Relaxed structures from a DFT study of the reaction O-H* + SiMe3Cl + H2O → O-SiMe3* + HCl + H2O (first ligand exchange) on α-cristobalite SiO2(101) with 4.9 single silanols per nm²

They can include metastable forms and reference structures, such as a clean host or a free molecule. Learned potentials proposed many of the starting structures, and made any amorphous part.

A slab (C3ClH27O65Si33), relaxed in r2SCAN+rVV10 with the first 40 atoms held:
129
Lattice="12.8567 0 0 -2.0524 12.6918 0 0 0 27.5" pbc="T T F"
H 7.08 2.814 6
H 3.353 5.987 6
H -0.375 9.16 6
H 8.755 12.333 6
H 1.73 0.184 6.474
H 10.859 3.357 6.474
H 7.132 6.53 6.474
H 3.405 9.703 6.474
O 5.86 1.102 7.332
O 2.133 4.275 7.332
O 11.262 7.448 7.332
O 7.535 10.621 7.332
Si 6.589 2.542 7.355
Si 2.862 5.715 7.355
Si -0.866 8.888 7.355
Si 8.264 12.061 7.355
Si 2.254 0.295 7.843
O 9.267 0.518 7.773
Si 11.383 3.467 7.843
O 5.539 3.691 7.773
Si 7.656 6.64 7.843
O 1.812 6.864 7.773
Si 3.929 9.813 7.843
O 10.941 10.037 7.773
O 0 2.816 7.898
O 9.129 5.989 7.898
O 5.402 9.162 7.898
O 1.675 12.335 7.898
Si 5.232 0.017 8.345
O 2.383 1.84 8.29
Si 1.505 3.19 8.345
O 11.512 5.013 8.29
Si 10.634 6.363 8.345
O 7.785 8.186 8.29
Si 6.907 9.536 8.345
O 4.058 11.358 8.29
O 7.806 2.577 8.414
O 4.078 5.75 8.414
O 0.351 8.923 8.414
O 9.481 12.096 8.414
Si 9.108 1.722 8.849
Si 1.648 8.065 8.848
O 10.408 2.678 8.861
Si 5.378 4.892 8.854
O 6.679 5.849 8.864
O 2.954 9.016 8.867
Si 10.777 11.238 8.85
O -0.773 12.189 8.865
O 5.274 0.631 9.837
O 1.54 3.829 9.824
O 10.677 7.01 9.819
O 6.896 10.152 9.842
O 8.939 1.153 10.347
O 1.425 7.476 10.336
O 10.544 10.672 10.344
O 5.188 4.322 10.355
O 0.135 2.109 11.219
O 9.197 5.335 11.19
O 1.765 11.647 11.234
Si 4.622 0.364 11.288
Si 0.887 3.543 11.265
Si 9.999 6.74 11.251
O 5.477 8.512 11.327
Si 6.27 9.93 11.314
O 3.599 1.574 11.615
O -0.162 4.721 11.612
O 8.985 7.943 11.596
O 5.277 11.137 11.699
Si 9.428 1.38 11.874
Si 5.672 4.507 11.89
Si 1.911 7.649 11.866
Si 11.068 10.842 11.865
O -0.319 10.2 12.008
O 10.894 0.752 12.118
O 7.153 3.91 12.113
O 3.384 7.021 12.064
O 9.56 2.949 12.243
Si 8.696 4.306 12.344
O 5.775 6.072 12.293
O 2.04 9.205 12.279
Si 1.211 10.596 12.338
O -1.652 12.395 12.287
O 5.758 0.37 12.435
Si 12.445 1.097 12.37
O 2.049 3.57 12.389
O 11.152 6.723 12.385
Si 4.906 7.427 12.383
O 7.458 9.915 12.412
Si -0.391 5.852 12.749
O 8.365 0.641 12.821
Si 3.367 2.702 12.753
O 4.636 3.703 12.836
O 0.884 6.844 12.823
Si 8.775 9.051 12.759
O 10.044 10.052 12.84
Si 5.08 12.289 12.839
O -0.188 1.808 13.822
O 8.907 5.029 13.794
O 1.387 11.27 13.802
O 4.96 8.049 13.899
H 0.705 1.732 14.188
O 3.014 1.992 14.176
H 9.8 4.967 14.16
O -0.731 5.131 14.17
H 8.676 7.36 14.217
H 5.832 8.29 14.237
O 8.514 8.311 14.185
H -0.424 4.223 14.28
O 5.043 11.715 14.334
H 3.448 1.153 14.368
H 1.979 10.761 14.396
H 0.197 8.822 14.624
H 11.334 8.442 14.67
H 4.35 11.126 14.676
H 3.646 9.053 14.837
H -0.635 11.845 15.092
O 3.204 9.838 15.208
C -0.629 8.565 15.287
H 10.512 11.438 15.299
H -0.402 7.606 15.756
C -1.386 11.523 15.816
H 2.834 9.61 16.071
Si -0.921 9.886 16.555
H -1.483 12.29 16.588
H 9.746 9.169 17.372
Cl 0.924 10.165 17.549
C 10.718 9.339 17.844
H 11.031 8.408 18.318
H 10.59 10.094 18.622

A slab (C3ClH27O65Si33), relaxed in r2SCAN+rVV10 with the first 40 atoms held:
129
Lattice="12.8567 0 0 -2.0524 12.6918 0 0 0 27.5" pbc="T T F"
H 7.08 2.814 6
H 3.353 5.987 6
H -0.375 9.16 6
H 8.755 12.333 6
H 1.73 0.184 6.474
H 10.859 3.357 6.474
H 7.132 6.53 6.474
H 3.405 9.703 6.474
O 5.86 1.102 7.332
O 2.133 4.275 7.332
O 11.262 7.448 7.332
O 7.535 10.621 7.332
Si 6.589 2.542 7.355
Si 2.862 5.715 7.355
Si -0.866 8.888 7.355
Si 8.264 12.061 7.355
Si 2.254 0.295 7.843
O 9.267 0.518 7.773
Si 11.383 3.467 7.843
O 5.539 3.691 7.773
Si 7.656 6.64 7.843
O 1.812 6.864 7.773
Si 3.929 9.813 7.843
O 10.941 10.037 7.773
O 0 2.816 7.898
O 9.129 5.989 7.898
O 5.402 9.162 7.898
O 1.675 12.335 7.898
Si 5.232 0.017 8.345
O 2.383 1.84 8.29
Si 1.505 3.19 8.345
O 11.512 5.013 8.29
Si 10.634 6.363 8.345
O 7.785 8.186 8.29
Si 6.907 9.536 8.345
O 4.058 11.358 8.29
O 7.806 2.577 8.414
O 4.078 5.75 8.414
O 0.351 8.923 8.414
O 9.481 12.096 8.414
Si 9.109 1.722 8.848
O 10.408 2.679 8.862
Si 5.378 4.892 8.854
O 6.679 5.849 8.864
Si 1.648 8.065 8.851
O 2.954 9.017 8.866
Si 10.777 11.238 8.851
O -0.774 12.19 8.865
O 5.26 0.632 9.835
O 1.536 3.83 9.824
O 10.675 7.014 9.817
O 6.894 10.16 9.837
O 8.945 1.152 10.348
O 1.436 7.494 10.348
O 10.551 10.668 10.344
O 5.193 4.318 10.355
O 0.133 2.126 11.242
O 9.187 5.353 11.194
Si 9.989 6.759 11.247
Si 4.61 0.388 11.289
Si 0.882 3.562 11.268
O 5.47 8.536 11.335
Si 6.267 9.951 11.308
O 1.758 11.671 11.284
O 3.59 1.603 11.604
O -0.16 4.748 11.608
O 8.973 7.964 11.579
O 5.273 11.167 11.676
Si 9.435 1.393 11.872
Si 5.675 4.516 11.889
Si 1.915 7.671 11.882
Si 11.071 10.838 11.868
O -0.314 10.202 12.02
O 10.897 0.763 12.134
O 7.153 3.917 12.126
O 3.387 7.04 12.086
O 9.566 2.964 12.228
Si 8.697 4.317 12.346
O 5.78 6.084 12.273
O 2.052 9.225 12.305
O -1.653 12.395 12.28
O 5.763 0.42 12.418
Si 12.45 1.098 12.381
O 2.046 3.598 12.393
O 11.142 6.746 12.381
Si 4.916 7.439 12.389
O 7.459 9.952 12.4
Si 1.207 10.606 12.377
Si 3.362 2.725 12.749
Si -0.399 5.879 12.743
O 8.37 0.66 12.827
O 4.634 3.722 12.84
O 0.873 6.875 12.831
Si 8.763 9.065 12.751
O 10.048 10.046 12.837
Si 5.074 12.321 12.811
O -0.174 1.786 13.844
O 8.92 5.023 13.802
O 1.363 11.274 13.848
O 4.991 8.046 13.908
H 9.825 4.985 14.144
H 0.739 1.76 14.167
O 3.008 1.999 14.165
O -0.753 5.161 14.163
H 8.691 7.387 14.233
O 8.453 8.319 14.16
H 3.402 1.133 14.324
H -0.401 4.275 14.306
H 5.858 8.263 14.278
O 5.006 11.736 14.303
H 1.899 10.76 14.478
H 4.341 11.071 14.571
H 7.677 11.624 14.586
H 3.757 9.086 14.75
O 3.297 9.814 15.215
H 9.042 10.759 15.32
C 8.329 11.574 15.458
H 8.894 12.51 15.51
H 3.653 9.787 16.111
H 7.531 0.15 16.49
Cl 6.208 9.57 16.808
Si 7.351 11.337 17.012
C 8.21 0.028 17.335
H 8.758 0.966 17.468
H 5.573 12.542 18.239
H 9.107 10.169 18.299
C 8.464 11.033 18.471
H 9.106 11.903 18.635
H 7.893 10.857 19.384

A slab (C3ClH27O65Si33), relaxed in r2SCAN+rVV10 with the first 40 atoms held:
129
Lattice="12.8567 0 0 -2.0524 12.6918 0 0 0 27.5" pbc="T T F"
H 7.08 2.814 6
H 3.353 5.987 6
H -0.375 9.16 6
H 8.755 12.333 6
H 1.73 0.184 6.474
H 10.859 3.357 6.474
H 7.132 6.53 6.474
H 3.405 9.703 6.474
O 5.86 1.102 7.332
O 2.133 4.275 7.332
O 11.262 7.448 7.332
O 7.535 10.621 7.332
Si 6.589 2.542 7.355
Si 2.862 5.715 7.355
Si -0.866 8.888 7.355
Si 8.264 12.061 7.355
Si 2.254 0.295 7.843
O 9.267 0.518 7.773
Si 11.383 3.467 7.843
O 5.539 3.691 7.773
Si 7.656 6.64 7.843
O 1.812 6.864 7.773
Si 3.929 9.813 7.843
O 10.941 10.037 7.773
O 0 2.816 7.898
O 9.129 5.989 7.898
O 5.402 9.162 7.898
O 1.675 12.335 7.898
Si 5.232 0.017 8.345
O 2.383 1.84 8.29
Si 1.505 3.19 8.345
O 11.512 5.013 8.29
Si 10.634 6.363 8.345
O 7.785 8.186 8.29
Si 6.907 9.536 8.345
O 4.058 11.358 8.29
O 7.806 2.577 8.414
O 4.078 5.75 8.414
O 0.351 8.923 8.414
O 9.481 12.096 8.414
Si 1.644 8.063 8.847
Si 10.784 11.239 8.849
Si 9.107 1.721 8.855
O 10.408 2.676 8.863
Si 5.377 4.892 8.858
O 6.68 5.848 8.863
O 2.954 9.012 8.867
O -0.774 12.197 8.864
O 5.268 0.668 9.819
O 1.535 3.839 9.82
O 10.655 7.015 9.82
O 6.904 10.125 9.848
O 1.374 7.483 10.326
O 10.616 10.66 10.348
O 8.945 1.159 10.363
O 5.195 4.325 10.36
O 0.102 2.158 11.225
O 9.214 5.343 11.229
O 1.845 11.645 11.237
Si 4.625 0.398 11.269
Si 0.876 3.581 11.261
Si 10.003 6.755 11.266
Si 6.301 9.94 11.333
O 5.526 8.533 11.468
O 3.568 1.573 11.611
O -0.154 4.771 11.614
O 8.983 7.953 11.635
O 5.311 11.174 11.648
Si 1.943 7.643 11.831
Si 9.429 1.38 11.895
Si 5.669 4.519 11.9
O 3.403 6.971 11.893
Si -1.715 10.869 11.866
O 7.151 3.916 12.124
O -0.241 10.267 12.095
O 10.899 0.766 12.157
O 2.112 9.2 12.231
O -1.629 12.434 12.249
O 9.543 2.946 12.275
O 5.769 6.07 12.325
O 5.787 0.458 12.39
Si 12.454 1.122 12.369
O 2.039 3.59 12.385
Si 8.689 4.313 12.372
O 11.172 6.774 12.383
Si 4.862 7.41 12.441
O 7.527 10.011 12.396
Si 1.314 10.595 12.361
Si 3.351 2.714 12.743
Si -0.37 5.908 12.748
Si 8.825 9.114 12.747
O 4.634 3.689 12.832
O 0.918 6.879 12.828
O 10.119 10.069 12.828
Si 5.055 12.303 12.786
O 8.383 0.61 12.857
O -0.139 1.793 13.835
O 8.894 5.024 13.828
O 1.537 11.257 13.832
O 4.675 7.899 13.954
H 0.789 1.796 14.117
O 2.969 2.009 14.164
H 9.79 4.976 14.189
O -0.736 5.209 14.174
O 8.555 8.448 14.218
H 2.436 11.199 14.187
O 4.715 11.635 14.216
H 8.599 7.486 14.28
H 3.398 1.173 14.374
H -0.279 4.391 14.394
H 5.258 8.474 14.477
H 8.194 11.712 14.507
H 5.335 10.973 14.583
H 9.832 12.215 14.924
H 7.164 9.318 15.047
H 8.899 1.72 15.181
O 6.286 9.65 15.313
C 8.9 11.819 15.334
H 10.531 2.369 15.367
H 9.117 10.832 15.747
C 9.704 1.889 15.898
H 6.383 10.012 16.205
Si 10.309 0.293 16.626
H 9.341 2.572 16.668
Cl 6.608 12.034 17.535
H 12.447 1.051 17.574
C 11.554 0.565 17.978
H 9.806 12.311 18.43
H 11.149 1.202 18.766

A slab (C3ClH27O65Si33), relaxed in r2SCAN+rVV10 with the first 40 atoms held:
129
Lattice="12.8567 0 0 -2.0524 12.6918 0 0 0 27.5" pbc="T T F"
H 7.08 2.814 6
H 3.353 5.987 6
H -0.375 9.16 6
H 8.755 12.333 6
H 1.73 0.184 6.474
H 10.859 3.357 6.474
H 7.132 6.53 6.474
H 3.405 9.703 6.474
O 5.86 1.102 7.332
O 2.133 4.275 7.332
O 11.262 7.448 7.332
O 7.535 10.621 7.332
Si 6.589 2.542 7.355
Si 2.862 5.715 7.355
Si -0.866 8.888 7.355
Si 8.264 12.061 7.355
Si 2.254 0.294 7.843
O 9.266 0.518 7.774
Si 11.383 3.467 7.843
O 5.539 3.691 7.774
Si 7.656 6.64 7.843
O 1.812 6.864 7.774
Si 3.929 9.813 7.843
O 10.942 10.037 7.774
O 0 2.816 7.898
O 9.129 5.989 7.898
O 5.402 9.162 7.898
O 1.675 12.335 7.898
Si 5.232 0.017 8.345
O 2.383 1.84 8.29
Si 1.505 3.19 8.345
O 11.512 5.013 8.29
Si 10.634 6.363 8.345
O 7.785 8.186 8.29
Si 6.907 9.536 8.345
O 4.058 11.358 8.29
O 7.806 2.577 8.414
O 4.078 5.75 8.414
O 0.351 8.923 8.414
O 9.48 12.096 8.414
Si 9.108 1.722 8.849
Si 1.648 8.064 8.848
O 10.409 2.678 8.862
Si 5.378 4.892 8.854
O 6.679 5.849 8.864
O 2.954 9.016 8.867
Si 10.777 11.238 8.85
O -0.774 12.189 8.865
O 5.274 0.632 9.837
O 1.54 3.829 9.824
O 10.678 7.013 9.818
O 6.896 10.155 9.841
O 8.937 1.154 10.347
O 1.428 7.473 10.336
O 10.544 10.671 10.344
O 5.19 4.322 10.355
O 0.135 2.115 11.225
O 9.203 5.337 11.19
Si 10.002 6.743 11.25
O 1.763 11.655 11.239
Si 4.623 0.369 11.289
Si 0.889 3.547 11.267
O 5.478 8.517 11.327
Si 6.272 9.935 11.313
O 3.604 1.582 11.616
O -0.156 4.728 11.615
O 8.985 7.945 11.595
O 5.278 11.142 11.699
Si 9.429 1.381 11.873
Si 5.677 4.51 11.888
Si 1.915 7.652 11.865
Si 11.07 10.841 11.865
O -0.317 10.2 12.008
O 10.895 0.751 12.113
O 7.157 3.912 12.113
O 3.387 7.023 12.068
O 9.565 2.95 12.243
Si 8.701 4.307 12.343
O 5.781 6.076 12.287
O 2.045 9.209 12.27
Si 1.213 10.598 12.339
O -1.651 12.395 12.285
O 5.761 0.374 12.435
Si 12.445 1.096 12.37
O 2.052 3.574 12.391
O 11.155 6.731 12.384
Si 4.911 7.428 12.381
O 7.461 9.921 12.409
O 8.368 0.645 12.823
Si 3.371 2.709 12.755
O 4.641 3.711 12.837
Si -0.389 5.86 12.75
O 0.886 6.853 12.826
Si 8.775 9.053 12.757
O 10.047 10.051 12.841
Si 5.082 12.294 12.84
O -0.194 1.801 13.825
O 8.913 5.03 13.794
O 1.387 11.26 13.807
O 4.973 8.046 13.9
H 0.693 1.712 14.202
O 3.021 2.003 14.18
H 9.807 4.97 14.158
O -0.733 5.144 14.173
H 8.674 7.363 14.216
H 5.848 8.28 14.235
O 8.504 8.313 14.181
H -0.409 4.244 14.295
O 5.044 11.72 14.335
H 3.478 1.181 14.391
H 1.985 10.75 14.395
H 0.093 8.839 14.592
H 4.355 11.124 14.672
H 11.248 8.415 14.77
H 3.673 9.051 14.827
H -0.668 11.853 15.037
O 3.222 9.833 15.194
C -0.678 8.583 15.32
H 10.481 11.47 15.304
H -0.393 7.647 15.803
C -1.4 11.56 15.79
H 2.857 9.608 16.059
H -1.467 12.347 16.543
Si -0.925 9.939 16.56
H 9.759 9.261 17.459
Cl 0.942 10.235 17.503
C 10.747 9.435 17.896
H 11.067 8.514 18.385
H 10.649 10.21 18.657

A slab (H16O64Si32), relaxed in r2SCAN+rVV10 with the first 40 atoms held:
112
Lattice="12.8567 0 0 -2.0524 12.6918 0 0 0 27.5" pbc="T T F"
H 7.08 2.814 6
H 3.353 5.987 6
H -0.375 9.16 6
H 8.755 12.333 6
H 1.73 0.184 6.474
H 10.859 3.357 6.474
H 7.132 6.53 6.474
H 3.405 9.703 6.474
O 5.86 1.102 7.332
O 2.133 4.275 7.332
O 11.262 7.448 7.332
O 7.535 10.621 7.332
Si 6.589 2.542 7.355
Si 2.862 5.715 7.355
Si -0.866 8.888 7.355
Si 8.264 12.061 7.355
Si 2.254 0.294 7.843
O 9.266 0.518 7.774
Si 11.383 3.467 7.843
O 5.539 3.691 7.774
Si 7.656 6.64 7.843
O 1.812 6.864 7.774
Si 3.929 9.813 7.843
O 10.942 10.037 7.774
O 0 2.816 7.898
O 9.129 5.989 7.898
O 5.402 9.162 7.898
O 1.675 12.335 7.898
Si 5.232 0.017 8.345
O 2.383 1.84 8.29
Si 1.505 3.19 8.345
O 11.512 5.013 8.29
Si 10.634 6.363 8.345
O 7.785 8.186 8.29
Si 6.907 9.536 8.345
O 4.058 11.358 8.29
O 7.806 2.577 8.414
O 4.078 5.75 8.414
O 0.351 8.923 8.414
O 9.48 12.096 8.414
Si 10.775 11.238 8.85
Si 9.107 1.72 8.853
O 10.408 2.676 8.863
Si 5.378 4.893 8.855
O 6.68 5.848 8.863
Si 1.65 8.066 8.855
O 2.953 9.02 8.865
O -0.774 12.187 8.866
O 5.257 0.625 9.84
O 1.532 3.827 9.826
O 10.666 7.009 9.82
O 6.927 10.179 9.822
O 10.531 10.663 10.339
O 8.929 1.152 10.353
O 5.189 4.33 10.358
O 1.455 7.513 10.363
O 0.111 2.131 11.238
O 9.203 5.335 11.212
O 5.466 8.519 11.234
Si 4.61 0.398 11.297
Si 0.87 3.562 11.268
Si 9.988 6.75 11.254
Si 6.258 9.934 11.265
O 1.731 11.693 11.297
O 3.607 1.625 11.612
O -0.164 4.757 11.605
O 8.965 7.951 11.589
O 5.248 11.143 11.608
Si 9.404 1.367 11.888
Si 5.665 4.543 11.894
Si 1.918 7.696 11.905
Si 11.036 10.839 11.864
O -0.351 10.192 12.016
O 10.876 0.756 12.137
O 7.139 3.936 12.136
O 3.397 7.104 12.138
O 9.522 2.935 12.263
O 5.774 6.109 12.276
O 2.009 9.252 12.343
O -1.675 12.396 12.27
O 5.764 0.402 12.426
Si 12.429 1.101 12.378
O 2.03 3.595 12.395
Si 8.687 4.31 12.365
O 11.145 6.757 12.385
Si 4.943 7.488 12.377
O 7.422 9.937 12.387
Si 1.162 10.626 12.37
Si -0.397 5.885 12.745
Si 8.731 9.062 12.746
O 8.346 0.6 12.83
Si 3.36 2.746 12.756
O 4.619 3.756 12.845
O 0.876 6.879 12.837
O 10.008 10.053 12.838
Si 5.055 12.253 12.781
O -0.189 1.787 13.837
O 8.916 5.02 13.817
O 5.146 8.192 13.835
O 1.293 11.365 13.818
H 0.719 1.748 14.17
O 3.015 2.023 14.174
H 9.815 4.963 14.168
O -0.753 5.169 14.164
H 6.049 8.185 14.181
O 8.384 8.322 14.154
H 4.896 10.573 14.236
O 4.894 11.536 14.221
H -0.386 4.293 14.325
H 8.696 7.417 14.266
H 3.449 1.181 14.353
H 1.376 10.817 14.601

A slab (C3H24O64Si33), relaxed in r2SCAN+rVV10 with the first 40 atoms held:
124
Lattice="12.8567 0 0 -2.0524 12.6918 0 0 0 27.5" pbc="T T F"
H 7.08 2.814 6
H 3.353 5.987 6
H -0.375 9.16 6
H 8.755 12.333 6
H 1.73 0.184 6.474
H 10.859 3.357 6.474
H 7.132 6.53 6.474
H 3.405 9.703 6.474
O 5.86 1.102 7.332
O 2.133 4.275 7.332
O 11.262 7.448 7.332
O 7.535 10.621 7.332
Si 6.589 2.542 7.355
Si 2.862 5.715 7.355
Si -0.866 8.888 7.355
Si 8.264 12.061 7.355
Si 2.254 0.295 7.843
O 9.267 0.518 7.773
Si 11.383 3.467 7.843
O 5.539 3.691 7.773
Si 7.656 6.64 7.843
O 1.812 6.864 7.773
Si 3.929 9.813 7.843
O 10.941 10.037 7.773
O 0 2.816 7.898
O 9.129 5.989 7.898
O 5.402 9.162 7.898
O 1.675 12.335 7.898
Si 5.232 0.017 8.345
O 2.383 1.84 8.29
Si 1.505 3.19 8.345
O 11.512 5.013 8.29
Si 10.634 6.363 8.345
O 7.785 8.186 8.29
Si 6.907 9.536 8.345
O 4.058 11.358 8.29
O 7.806 2.577 8.414
O 4.078 5.75 8.414
O 0.351 8.923 8.414
O 9.481 12.096 8.414
Si 10.775 11.238 8.847
Si 9.108 1.72 8.852
O 10.408 2.678 8.862
Si 5.379 4.893 8.854
O 6.681 5.848 8.863
Si 1.649 8.066 8.853
O 2.953 9.019 8.865
O -0.773 12.187 8.866
O 5.252 0.617 9.845
O 1.532 3.831 9.824
O 10.67 7.012 9.819
O 6.923 10.176 9.825
O 10.521 10.663 10.334
O 8.943 1.15 10.353
O 5.196 4.328 10.358
O 1.449 7.498 10.353
O 0.143 2.114 11.239
O 9.218 5.332 11.209
O 5.478 8.517 11.25
Si 4.622 0.385 11.311
Si 0.88 3.555 11.268
Si 9.999 6.748 11.255
Si 6.269 9.932 11.275
O 1.766 11.672 11.333
O 3.616 1.609 11.634
O -0.17 4.732 11.616
O 8.974 7.943 11.598
O 5.261 11.141 11.628
Si 9.431 1.368 11.884
Si 5.683 4.539 11.89
Si 1.928 7.676 11.89
Si 11.053 10.824 11.85
O -0.339 10.167 11.969
O 10.903 0.753 12.132
O 7.157 3.928 12.126
O 3.408 7.073 12.101
O 9.548 2.936 12.256
O 5.793 6.104 12.276
O 2.024 9.228 12.329
O -1.65 12.377 12.271
O 5.787 0.406 12.431
Si 12.458 1.085 12.378
O 2.048 3.602 12.387
Si 8.704 4.305 12.361
O 11.161 6.754 12.382
Si 4.943 7.473 12.374
O 7.44 9.934 12.389
Si 1.163 10.598 12.387
Si -0.39 5.873 12.746
O 8.376 0.606 12.832
Si 3.373 2.751 12.756
O 4.639 3.751 12.844
O 0.896 6.85 12.828
Si 8.748 9.059 12.752
O 10.028 10.047 12.835
Si 5.083 12.265 12.79
O -0.155 1.764 13.841
O 8.927 5.012 13.815
O 5.094 8.161 13.844
O 1.226 11.243 13.861
H 0.761 1.757 14.154
O 3.009 2.06 14.187
H 9.828 4.961 14.165
O -0.75 5.176 14.174
H 5.988 8.205 14.207
O 8.418 8.332 14.169
O 4.966 11.579 14.249
H 8.721 7.424 14.28
H 4.705 10.654 14.288
H 3.487 1.258 14.42
H -0.37 4.309 14.353
H 0.127 8.437 14.737
H -1.234 9.557 14.869
C -0.282 9.267 15.319
Si 0.919 10.685 15.407
H 2.982 9.337 15.557
H -0.716 12.488 15.832
C 2.533 10.141 16.147
H 3.246 10.967 16.198
H -0.49 8.889 16.323
C 0.18 12.118 16.337
H 2.929 0.259 16.454
H 2.39 9.759 17.161
H -0.118 11.807 17.342

A slab (C3H24O64Si33), relaxed in r2SCAN+rVV10 with the first 40 atoms held:
124
Lattice="12.8567 0 0 -2.0524 12.6918 0 0 0 27.5" pbc="T T F"
H 7.08 2.814 6
H 3.353 5.987 6
H -0.375 9.16 6
H 8.755 12.333 6
H 1.73 0.184 6.474
H 10.859 3.357 6.474
H 7.132 6.53 6.474
H 3.405 9.703 6.474
O 5.86 1.102 7.332
O 2.133 4.275 7.332
O 11.262 7.448 7.332
O 7.535 10.621 7.332
Si 6.589 2.542 7.355
Si 2.862 5.715 7.355
Si -0.866 8.888 7.355
Si 8.264 12.061 7.355
Si 2.254 0.295 7.843
O 9.267 0.518 7.773
Si 11.383 3.467 7.843
O 5.539 3.691 7.773
Si 7.656 6.64 7.843
O 1.812 6.864 7.773
Si 3.929 9.813 7.843
O 10.941 10.037 7.773
O 0 2.816 7.898
O 9.129 5.989 7.898
O 5.402 9.162 7.898
O 1.675 12.335 7.898
Si 5.232 0.017 8.345
O 2.383 1.84 8.29
Si 1.505 3.19 8.345
O 11.512 5.013 8.29
Si 10.634 6.363 8.345
O 7.785 8.186 8.29
Si 6.907 9.536 8.345
O 4.058 11.358 8.29
O 7.806 2.577 8.414
O 4.078 5.75 8.414
O 0.351 8.923 8.414
O 9.481 12.096 8.414
Si 10.774 11.238 8.848
Si 9.107 1.72 8.852
O 10.409 2.676 8.863
Si 5.379 4.894 8.852
O 6.681 5.849 8.863
Si 1.649 8.065 8.853
O 2.953 9.02 8.865
O -0.773 12.186 8.867
O 5.251 0.613 9.846
O 1.536 3.822 9.828
O 10.674 7.011 9.819
O 6.928 10.179 9.823
O 10.517 10.667 10.336
O 8.926 1.154 10.352
O 5.201 4.33 10.356
O 1.451 7.491 10.35
O 0.142 2.104 11.238
O 9.232 5.322 11.208
O 5.482 8.518 11.241
Si 4.624 0.385 11.315
Si 0.884 3.543 11.273
Si 10.009 6.742 11.256
Si 6.274 9.932 11.273
O 1.767 11.672 11.342
O 3.625 1.614 11.639
O -0.166 4.721 11.62
O 8.979 7.933 11.601
O 5.265 11.138 11.629
Si 9.424 1.362 11.881
Si 5.692 4.546 11.886
Si 1.933 7.671 11.886
Si 11.05 10.82 11.853
O -0.339 10.165 11.964
O 10.895 0.738 12.102
O 7.163 3.931 12.124
O 3.415 7.073 12.098
O 9.55 2.926 12.264
O 5.806 6.11 12.271
O 2.025 9.224 12.318
O -1.657 12.371 12.289
O 5.79 0.405 12.435
Si 12.444 1.077 12.371
O 2.044 3.583 12.4
Si 8.712 4.3 12.361
O 11.171 6.749 12.383
Si 4.95 7.476 12.368
O 7.446 9.929 12.386
Si 1.163 10.592 12.387
Si -0.381 5.866 12.748
O 8.376 0.599 12.837
Si 3.385 2.755 12.762
O 4.644 3.766 12.838
O 0.908 6.84 12.824
Si 8.75 9.05 12.753
O 10.035 10.033 12.841
Si 5.082 12.258 12.793
O -0.203 1.767 13.834
O 8.934 5.013 13.813
O 5.107 8.17 13.836
O 1.219 11.225 13.865
H 0.678 1.675 14.22
O 3.065 2.071 14.206
H 9.834 4.963 14.163
O -0.74 5.167 14.175
H 6.004 8.203 14.193
O 8.414 8.32 14.167
O 4.956 11.567 14.249
H -0.373 4.292 14.341
H 8.702 7.405 14.269
H 4.729 10.632 14.279
H 3.629 1.337 14.467
H -0.908 9.06 14.646
H 0.66 8.324 15
C -0.052 9.085 15.325
H -1.379 12.057 15.295
Si 0.728 10.773 15.395
H 1.959 0.353 16.004
C -0.514 12.037 15.963
H 2.929 9.964 16.161
H -0.412 8.795 16.316
H 2.797 11.705 16.398
C 2.248 10.763 16.465
H -0.881 11.796 16.964
H 1.991 10.595 17.513
